Relaxed structures from a DFT study of the reaction Mg(C5H5)2(g) + H* → MgC5H5* + C5H6(g) (exchange with a surface group; the molecule's C atom bonds to the surface group's H atom, and the rest of the molecule stays on the surface) at a surface N atom on H-covered Al0.25Ga0.75N(000-1)

They can include metastable forms and reference structures, such as a clean host or a free molecule. Learned potentials proposed many of the starting structures, and made any amorphous part.

A slab (Al12Ga36H27N51), relaxed in r2SCAN+rVV10 with the first 45 atoms held:
126
Lattice="10.9418 0 0 -5.4709 9.4759 0 0 0 30" pbc="T T F"
H 0.873 0.057 6
H 2.348 0.795 6
H 7.72 2.307 6
H 6.344 3.216 6
H 7.819 3.954 6
H 2.249 5.465 6
H 0.873 6.374 6
H 2.348 7.112 6
H -3.222 8.624 6
N 1.824 0 6.337
N 7.294 3.159 6.337
N 1.824 6.317 6.337
H 7.295 0 6.707
H -0.912 1.579 6.707
H 4.559 1.579 6.707
H 1.824 3.159 6.697
H -0.912 4.738 6.707
H 4.559 4.738 6.697
H -3.647 6.317 6.697
H -0.912 7.897 6.707
H 4.559 7.897 6.707
Ga 1.824 0 8.277
Ga 7.295 0 8.277
Ga -0.912 1.579 8.277
Ga 4.559 1.579 8.277
Al 1.824 3.159 8.277
Ga 7.294 3.159 8.277
Ga -0.912 4.738 8.277
Al 4.559 4.738 8.277
Al -3.647 6.317 8.277
Ga 1.824 6.317 8.277
Ga -0.912 7.897 8.277
Ga 4.559 7.897 8.277
N 3.647 0 8.902
N 9.118 0 8.902
N 0.912 1.579 8.902
N 6.383 1.579 8.902
N -1.824 3.159 8.902
N 3.647 3.159 8.902
N 0.912 4.738 8.902
N 6.383 4.738 8.902
N -1.824 6.317 8.902
N 3.647 6.317 8.902
N -4.559 7.897 8.902
N 0.912 7.897 8.902
Al 9.124 0.003 10.803
Ga 0.899 1.573 10.839
Ga 6.407 1.588 10.842
Ga 3.648 3.158 10.829
Al 9.113 3.164 10.823
Ga 0.891 4.744 10.843
Ga 6.406 4.728 10.842
Al -1.818 6.303 10.804
Ga 3.645 6.333 10.846
Ga -4.561 7.904 10.846
Ga 0.915 7.893 10.839
Ga -1.828 9.467 10.839
N 9.98 1.584 11.422
N -3.601 6.323 11.445
N -0.932 7.851 11.449
N 1.872 9.471 11.446
N 1.823 0.008 11.502
N 4.571 1.572 11.477
N 1.814 3.16 11.478
N 7.346 3.159 11.507
N -0.963 4.733 11.472
N 4.571 4.745 11.473
N 1.82 6.31 11.495
N 4.54 7.945 11.496
Ga 1.82 0.002 13.447
Ga 7.303 0.004 13.385
Ga -0.919 1.593 13.371
Ga 4.576 1.57 13.407
Ga 1.796 3.165 13.407
Al 7.312 3.163 13.406
Al -0.92 4.726 13.374
Ga 4.574 4.753 13.404
Ga 1.82 6.312 13.438
Ga 7.29 6.31 13.386
Ga -0.91 7.896 13.387
Al 4.564 7.893 13.388
N 6.419 1.612 14.025
N -1.834 3.195 14.002
N 3.641 3.165 14.047
N 6.408 4.702 14.03
N -1.803 6.277 14.025
N 3.681 6.356 14.035
N 0.908 7.917 14.046
N 6.337 7.874 14.027
N 3.678 9.443 14.029
N 0.887 1.593 14.08
N 0.844 4.731 14.062
N -1.805 9.47 14.088
Ga -1.812 6.317 15.937
Ga 3.663 9.475 15.943
Al 3.575 0.004 15.981
Al 0.947 1.526 15.971
Ga 6.425 1.644 15.983
Ga 3.63 3.149 15.957
Ga 9.058 3.162 15.963
Ga 6.429 4.666 15.987
Al 0.931 4.785 15.959
Ga 3.569 6.316 15.993
Ga 0.94 7.827 15.996
Ga -4.517 7.975 15.986
N 1.846 0.051 16.525
N -0.865 1.584 16.547
N 1.768 3.161 16.531
N 4.543 1.542 16.558
N 7.314 3.153 16.646
N -0.872 4.739 16.562
N 4.562 4.729 16.579
N -3.643 6.32 16.569
N 1.791 6.263 16.564
N -0.939 7.939 16.565
N 4.565 7.889 16.6
N 1.832 9.472 16.576
H 7.326 0.011 17.596
H 4.56 1.575 17.578
H 10.026 1.583 17.566
H 1.791 3.175 17.552
H -0.909 4.743 17.581
H 4.564 4.722 17.599
H -3.622 6.315 17.589
H -0.945 7.892 17.584
H 4.554 7.912 17.619

A slab (Al12C10Ga36H37MgN51), relaxed in r2SCAN+rVV10 with the first 45 atoms held:
147
Lattice="10.9418 0 0 -5.4709 9.4759 0 0 0 30" pbc="T T F"
H 0.873 0.057 6
H 2.348 0.795 6
H 7.72 2.307 6
H 6.344 3.216 6
H 7.819 3.954 6
H 2.249 5.465 6
H 0.873 6.374 6
H 2.348 7.112 6
H -3.222 8.624 6
N 1.824 0 6.337
N 7.294 3.159 6.337
N 1.824 6.317 6.337
H 7.295 0 6.707
H -0.912 1.579 6.707
H 4.559 1.579 6.707
H 1.824 3.159 6.697
H -0.912 4.738 6.707
H 4.559 4.738 6.697
H -3.647 6.317 6.697
H -0.912 7.897 6.707
H 4.559 7.897 6.707
Ga 1.824 0 8.277
Ga 7.295 0 8.277
Ga -0.912 1.579 8.277
Ga 4.559 1.579 8.277
Al 1.824 3.159 8.277
Ga 7.294 3.159 8.277
Ga -0.912 4.738 8.277
Al 4.559 4.738 8.277
Al -3.647 6.317 8.277
Ga 1.824 6.317 8.277
Ga -0.912 7.897 8.277
Ga 4.559 7.897 8.277
N 3.647 0 8.902
N 9.118 0 8.902
N 0.912 1.579 8.902
N 6.383 1.579 8.902
N -1.824 3.159 8.902
N 3.647 3.159 8.902
N 0.912 4.738 8.902
N 6.383 4.738 8.902
N -1.824 6.317 8.902
N 3.647 6.317 8.902
N -4.559 7.897 8.902
N 0.912 7.897 8.902
Al 9.123 0.002 10.805
Ga 0.899 1.573 10.841
Ga 6.407 1.588 10.843
Al -1.828 3.165 10.824
Ga 3.646 3.159 10.829
Ga 0.89 4.742 10.84
Ga 6.406 4.728 10.843
Al -1.817 6.303 10.806
Ga 3.648 6.334 10.841
Ga -4.561 7.903 10.847
Ga 0.914 7.895 10.837
Ga -1.828 9.466 10.839
N 9.979 1.584 11.416
N -3.599 6.323 11.445
N 1.823 0.006 11.501
N 4.569 1.573 11.471
N 1.812 3.164 11.483
N 7.347 3.16 11.506
N -0.959 4.735 11.479
N 4.569 4.748 11.475
N 1.821 6.31 11.489
N -0.93 7.85 11.454
N 4.538 7.94 11.5
N 1.87 9.467 11.451
Ga 7.305 0.002 13.393
Ga 4.578 1.569 13.4
Ga 10.02 1.593 13.365
Ga 1.797 3.168 13.414
Al 7.313 3.164 13.406
Al -0.919 4.731 13.384
Ga 4.573 4.752 13.406
Ga 1.82 6.312 13.418
Ga 7.289 6.312 13.386
Ga -0.911 7.893 13.392
Al 4.562 7.896 13.393
Ga -3.651 9.474 13.449
N 6.418 1.613 14.013
N -1.829 3.198 14
N 3.645 3.164 14.038
N 6.405 4.707 14.025
N -1.806 6.279 14.033
N 6.333 7.871 14.03
N 3.681 9.444 14.019
N 0.885 1.593 14.064
N 0.853 4.752 14.087
N 3.663 6.355 14.059
N 0.912 7.897 14.061
N -1.8 9.468 14.086
Ga 9.131 0.006 15.94
Ga 3.638 3.138 15.948
Ga -1.824 6.32 15.948
Al 3.577 0.007 15.98
Al 0.941 1.522 15.953
Ga 6.43 1.638 15.977
Ga 9.06 3.159 15.964
Ga 6.429 4.668 15.982
Al 0.925 4.771 15.978
Ga 3.595 6.322 16.002
Ga 0.93 7.853 16.002
Ga -4.522 7.976 15.995
N 1.846 0.053 16.505
N -0.863 1.587 16.536
N 1.773 3.152 16.481
N 1.832 9.465 16.522
N 4.549 1.541 16.554
N 7.311 3.157 16.624
N -0.874 4.747 16.567
N 4.557 4.726 16.581
N 7.29 6.321 16.575
N -0.94 7.936 16.572
N 4.56 7.893 16.6
N 1.792 6.267 16.712
H 7.325 0.044 17.548
H 1.797 3.142 17.498
H 10.007 1.547 17.554
H 4.585 1.56 17.574
H -0.925 4.741 17.586
H 4.571 4.698 17.601
H -3.637 6.313 17.595
H -0.945 7.927 17.594
H 4.513 7.972 17.619
Mg 1.875 6.289 18.821
H 0.36 3.484 18.872
H 3.07 3.318 18.989
H 8.07 1.925 19.079
C 7.95 0.895 19.389
H 10.034 0.12 19.485
C 2.434 3.993 19.545
C 1.02 4.084 19.482
C 6.715 0.271 19.64
H 5.744 0.75 19.627
C 3.496 9.417 19.554
C 2.905 8.195 19.937
C 1.483 8.404 19.988
H 3.446 7.381 20.401
C 0.601 5.008 20.47
H 0.759 7.767 20.482
C 2.879 4.854 20.576
H -0.424 5.262 20.703
H 3.904 4.983 20.891
C 1.749 5.467 21.152
H 1.764 6.187 21.956

A slab (Al12C10Ga36H37MgN51), relaxed in r2SCAN+rVV10 with the first 45 atoms held:
147
Lattice="10.9418 0 0 -5.4709 9.4759 0 0 0 30" pbc="T T F"
H 0.873 0.057 6
H 2.348 0.795 6
H 7.72 2.307 6
H 6.344 3.216 6
H 7.819 3.954 6
H 2.249 5.465 6
H 0.873 6.374 6
H 2.348 7.112 6
H -3.222 8.624 6
N 1.824 0 6.337
N 7.294 3.159 6.337
N 1.824 6.317 6.337
H 7.295 0 6.707
H -0.912 1.579 6.707
H 4.559 1.579 6.707
H 1.824 3.159 6.697
H -0.912 4.738 6.707
H 4.559 4.738 6.697
H -3.647 6.317 6.697
H -0.912 7.897 6.707
H 4.559 7.897 6.707
Ga 1.824 0 8.277
Ga 7.295 0 8.277
Ga -0.912 1.579 8.277
Ga 4.559 1.579 8.277
Al 1.824 3.159 8.277
Ga 7.294 3.159 8.277
Ga -0.912 4.738 8.277
Al 4.559 4.738 8.277
Al -3.647 6.317 8.277
Ga 1.824 6.317 8.277
Ga -0.912 7.897 8.277
Ga 4.559 7.897 8.277
N 3.647 0 8.902
N 9.118 0 8.902
N 0.912 1.579 8.902
N 6.383 1.579 8.902
N -1.824 3.159 8.902
N 3.647 3.159 8.902
N 0.912 4.738 8.902
N 6.383 4.738 8.902
N -1.824 6.317 8.902
N 3.647 6.317 8.902
N -4.559 7.897 8.902
N 0.912 7.897 8.902
Al 9.126 0.004 10.804
Ga 0.898 1.576 10.837
Ga 6.406 1.587 10.843
Ga 3.646 3.156 10.83
Al 9.114 3.163 10.824
Ga 0.892 4.744 10.845
Ga 6.406 4.727 10.843
Al -1.819 6.305 10.805
Ga 3.645 6.335 10.846
Ga -4.563 7.902 10.843
Ga 0.915 7.894 10.841
Ga -1.825 9.467 10.835
N 9.983 1.584 11.428
N -3.603 6.326 11.449
N 1.874 9.471 11.446
N 1.824 0.007 11.495
N 4.569 1.568 11.482
N 1.812 3.156 11.483
N 7.346 3.157 11.506
N -0.964 4.733 11.466
N 4.569 4.745 11.465
N 1.82 6.311 11.494
N -0.935 7.856 11.453
N 4.543 7.947 11.502
Ga 1.818 0.002 13.425
Ga 7.303 0.007 13.385
Ga -0.918 1.59 13.38
Ga 4.572 1.572 13.414
Ga 1.799 3.161 13.416
Al 7.313 3.159 13.405
Al -0.919 4.725 13.367
Ga 4.573 4.753 13.396
Ga 1.82 6.314 13.439
Ga 7.293 6.31 13.39
Ga -0.915 7.901 13.392
Al 4.562 7.899 13.395
N 6.414 1.61 14.028
N -1.83 3.193 13.999
N 3.646 3.166 14.039
N 0.844 4.731 14.046
N 6.407 4.702 14.012
N -1.798 6.279 14.013
N 3.686 6.359 14.03
N 0.903 7.924 14.039
N 6.344 7.891 14.048
N 3.676 9.444 14.04
N 0.896 1.571 14.099
N -1.828 9.472 14.12
Al 0.935 4.778 15.947
Ga -1.798 6.309 15.925
Al 3.59 0.011 16.005
Ga 9.125 0.006 15.958
Al 0.939 1.554 15.986
Ga 6.423 1.646 15.991
Ga 3.626 3.16 15.956
Ga 9.064 3.167 15.967
Ga 6.424 4.657 15.967
Ga 3.57 6.314 15.99
Ga 0.94 7.833 15.99
Ga -4.527 7.951 15.994
N 1.775 3.159 16.481
N -0.865 4.741 16.549
N -3.637 6.308 16.512
N 1.79 6.27 16.533
N -0.866 1.583 16.554
N 4.539 1.55 16.572
N 7.315 3.155 16.631
N 4.566 4.734 16.571
N -0.942 7.94 16.565
N 4.564 7.896 16.606
N 1.825 9.473 16.583
N 1.84 0.056 16.686
H 1.794 3.228 17.508
H -3.613 6.281 17.526
H 7.312 0.009 17.602
H -0.893 1.634 17.575
H 4.551 1.631 17.591
H -0.863 4.72 17.57
H 4.552 4.706 17.59
H -0.933 7.874 17.583
H 4.546 7.901 17.625
Mg 1.771 0.042 18.804
H 5.98 6.613 18.919
H -2.243 6.706 18.895
H 1.35 5.173 19.066
C 1.419 4.138 19.377
H -0.706 3.484 19.493
C -2.909 7.314 19.491
C 6.614 7.263 19.506
C 0.349 3.247 19.555
C 2.618 3.441 19.614
H 3.615 3.862 19.603
C 0.869 1.992 19.932
C 2.303 2.117 19.972
H 0.285 1.214 20.406
H 2.991 1.438 20.46
C 6.164 8.118 20.539
C -2.496 8.206 20.508
H 5.133 8.271 20.826
H -1.473 8.431 20.773
C -3.65 8.688 21.161
H -3.669 9.399 21.972

A slab (Al12C10Ga36H37MgN51), relaxed in r2SCAN+rVV10 with the first 45 atoms held:
147
Lattice="10.9418 0 0 -5.4709 9.4759 0 0 0 30" pbc="T T F"
H 0.873 0.057 6
H 2.348 0.795 6
H 7.72 2.307 6
H 6.344 3.216 6
H 7.819 3.954 6
H 2.249 5.465 6
H 0.873 6.374 6
H 2.348 7.112 6
H -3.222 8.624 6
N 1.824 0 6.337
N 7.294 3.159 6.337
N 1.824 6.317 6.337
H 7.295 0 6.707
H -0.912 1.579 6.707
H 4.559 1.579 6.707
H 1.824 3.159 6.697
H -0.912 4.738 6.707
H 4.559 4.738 6.697
H -3.647 6.317 6.697
H -0.912 7.897 6.707
H 4.559 7.897 6.707
Ga 1.824 0 8.277
Ga 7.295 0 8.277
Ga -0.912 1.579 8.277
Ga 4.559 1.579 8.277
Al 1.824 3.159 8.277
Ga 7.294 3.159 8.277
Ga -0.912 4.738 8.277
Al 4.559 4.738 8.277
Al -3.647 6.317 8.277
Ga 1.824 6.317 8.277
Ga -0.912 7.897 8.277
Ga 4.559 7.897 8.277
N 3.647 0 8.902
N 9.118 0 8.902
N 0.912 1.579 8.902
N 6.383 1.579 8.902
N -1.824 3.159 8.902
N 3.647 3.159 8.902
N 0.912 4.738 8.902
N 6.383 4.738 8.902
N -1.824 6.317 8.902
N 3.647 6.317 8.902
N -4.559 7.897 8.902
N 0.912 7.897 8.902
Al 9.126 0.003 10.805
Ga 0.897 1.576 10.835
Ga 6.406 1.588 10.844
Al -1.828 3.165 10.824
Ga 3.647 3.156 10.83
Ga 0.891 4.745 10.844
Ga 6.407 4.728 10.842
Al -1.819 6.305 10.806
Ga 3.645 6.334 10.847
Ga -4.562 7.902 10.843
Ga 0.914 7.893 10.84
Ga -1.825 9.467 10.836
N 9.984 1.586 11.426
N -3.601 6.326 11.45
N 1.873 9.47 11.44
N 1.823 0.009 11.494
N 4.568 1.569 11.482
N 1.811 3.157 11.482
N 7.347 3.16 11.506
N -0.963 4.735 11.472
N 4.571 4.744 11.466
N 1.818 6.31 11.495
N -0.936 7.853 11.457
N 4.545 7.945 11.5
Ga 1.821 0.001 13.424
Ga 7.304 0.004 13.378
Ga -0.918 1.59 13.378
Ga 4.572 1.571 13.415
Ga 1.797 3.163 13.41
Al 7.314 3.164 13.405
Al -0.921 4.724 13.375
Ga 4.574 4.757 13.397
Ga 1.818 6.312 13.441
Ga 7.295 6.31 13.391
Ga -0.915 7.896 13.397
Al 4.564 7.897 13.394
N 6.419 1.612 14.009
N -1.829 3.193 14.003
N 3.639 3.171 14.037
N 6.408 4.707 14.026
N -1.802 6.275 14.033
N 3.681 6.356 14.022
N 0.903 7.921 14.042
N 6.351 7.889 14.043
N 3.677 9.447 14.019
N 0.901 1.576 14.107
N 0.842 4.725 14.059
N -1.829 9.469 14.116
Ga 3.636 3.167 15.946
Ga -1.807 6.307 15.949
Ga 3.658 9.472 15.941
Al 3.594 0.009 16.002
Al 0.935 1.543 15.988
Ga 6.436 1.646 15.966
Ga 9.063 3.159 15.97
Ga 6.427 4.668 15.987
Al 0.93 4.785 15.957
Ga 3.573 6.326 15.986
Ga 0.945 7.833 15.997
Ga -4.534 7.953 15.991
N -0.865 1.58 16.549
N 4.552 1.558 16.506
N 1.774 3.162 16.536
N 1.791 6.263 16.54
N 4.572 7.895 16.546
N 7.297 0.002 16.561
N 7.315 3.156 16.629
N -0.867 4.733 16.57
N 4.562 4.739 16.575
N -3.639 6.324 16.579
N -0.944 7.935 16.569
N 1.844 0.054 16.688
H 4.585 1.607 17.52
H 7.368 0.015 17.579
H 9.991 1.522 17.567
H 1.812 3.203 17.557
H -0.904 4.724 17.59
H 4.563 4.753 17.595
H 7.293 6.302 17.6
H -0.936 7.879 17.588
H 4.522 7.894 17.572
Mg 1.78 0.076 18.805
H 4.953 0.149 18.836
H 3.737 2.576 19.021
H 2.408 7.731 19.1
H 8.554 0.85 19.439
C 3.376 8.118 19.393
C 4.111 0.406 19.462
C 3.738 9.467 19.527
C 3.484 1.675 19.564
H 4.538 6.243 19.669
C 4.506 7.325 19.661
C 10.567 0.05 19.909
C 5.579 8.173 19.991
H 0.083 0.917 20.368
C -1.938 9.034 20.438
H -4.454 7.844 20.478
C 2.536 1.607 20.61
H -1.644 8.014 20.643
H 1.917 2.423 20.955
C 2.574 0.308 21.154
H -3.516 9.421 21.959

A slab (Al12C5Ga36H31MgN51), relaxed in r2SCAN+rVV10 with the first 45 atoms held:
136
Lattice="10.9418 0 0 -5.4709 9.4759 0 0 0 30" pbc="T T F"
H 0.873 0.057 6
H 2.348 0.795 6
H 7.72 2.307 6
H 6.344 3.216 6
H 7.819 3.954 6
H 2.249 5.465 6
H 0.873 6.374 6
H 2.348 7.112 6
H -3.222 8.624 6
N 1.824 0 6.337
N 7.294 3.159 6.337
N 1.824 6.317 6.337
H 7.295 0 6.707
H -0.912 1.579 6.707
H 4.559 1.579 6.707
H 1.824 3.159 6.697
H -0.912 4.738 6.707
H 4.559 4.738 6.697
H -3.647 6.317 6.697
H -0.912 7.897 6.707
H 4.559 7.897 6.707
Ga 1.824 0 8.277
Ga 7.295 0 8.277
Ga -0.912 1.579 8.277
Ga 4.559 1.579 8.277
Al 1.824 3.159 8.277
Ga 7.294 3.159 8.277
Ga -0.912 4.738 8.277
Al 4.559 4.738 8.277
Al -3.647 6.317 8.277
Ga 1.824 6.317 8.277
Ga -0.912 7.897 8.277
Ga 4.559 7.897 8.277
N 3.647 0 8.902
N 9.118 0 8.902
N 0.912 1.579 8.902
N 6.383 1.579 8.902
N -1.824 3.159 8.902
N 3.647 3.159 8.902
N 0.912 4.738 8.902
N 6.383 4.738 8.902
N -1.824 6.317 8.902
N 3.647 6.317 8.902
N -4.559 7.897 8.902
N 0.912 7.897 8.902
Al 9.124 0.004 10.808
Ga 0.9 1.571 10.84
Ga 6.406 1.584 10.844
Ga 3.648 3.156 10.828
Al 9.111 3.159 10.821
Ga 0.89 4.74 10.842
Ga 6.407 4.728 10.842
Al -1.82 6.307 10.801
Ga 3.651 6.335 10.84
Ga -4.56 7.909 10.849
Ga 0.914 7.897 10.834
Ga -1.83 9.467 10.845
N 9.982 1.583 11.429
N -3.603 6.325 11.444
N 1.823 0.01 11.516
N 4.572 1.571 11.48
N 1.816 3.157 11.474
N 7.344 3.156 11.506
N -0.971 4.733 11.455
N 4.57 4.746 11.47
N 1.823 6.314 11.478
N -0.928 7.851 11.458
N 4.54 7.945 11.501
N 1.872 9.467 11.46
Al -0.942 4.729 13.346
Ga -0.904 1.595 13.385
Ga 4.578 1.568 13.413
Ga 1.805 3.15 13.405
Al 7.311 3.155 13.404
Ga 4.575 4.742 13.4
Ga 1.823 6.319 13.404
Ga 7.285 6.318 13.383
Ga -0.905 7.896 13.398
Al 4.567 7.901 13.392
Ga 1.836 9.473 13.403
Ga 1.817 0.016 13.473
N 6.421 1.604 14.034
N -1.836 3.195 13.996
N 3.649 3.164 14.044
N 0.833 4.746 13.979
N 6.41 4.703 14.019
N -1.809 6.28 14.018
N 3.675 6.355 14.032
N 6.334 7.878 14.037
N 3.682 9.445 14.043
N 0.892 1.604 14.118
N 0.92 7.897 14.085
N -1.798 9.466 14.099
Al 0.894 4.713 15.828
Ga -1.829 6.318 15.93
Al 3.579 0.004 15.994
Ga 9.149 0.017 15.958
Ga 6.415 1.633 15.994
Ga 3.576 3.13 15.971
Ga 9.05 3.155 15.958
Ga 6.429 4.66 15.969
Ga 3.602 6.318 15.966
Ga 0.948 7.795 16.038
Ga -4.515 8 15.996
Al 0.992 1.619 16.064
N 1.851 0.07 16.535
N -0.88 4.742 16.517
N 4.543 1.54 16.564
N -0.861 1.599 16.569
N 7.306 3.148 16.641
N 1.772 3.257 16.592
N 4.559 4.724 16.588
N 1.797 6.167 16.604
N 7.285 6.323 16.564
N -0.934 7.924 16.579
N 4.558 7.889 16.606
N 1.838 9.449 16.595
H -0.874 4.726 17.537
H 7.337 0.013 17.614
H -0.929 1.618 17.587
H 4.534 1.586 17.583
H 4.672 4.714 17.604
H -3.632 6.306 17.584
H -0.971 7.878 17.598
H 4.546 7.899 17.625
Mg 2.164 4.692 18.108
H 4.427 3.427 19.792
C 3.527 4.014 19.922
H 4.292 6.113 19.857
C 3.457 5.434 19.954
C 2.228 3.508 20.147
H 1.95 2.465 20.166
C 2.113 5.799 20.197
C 1.35 4.609 20.306
H 1.736 6.807 20.282
H 0.292 4.551 20.523
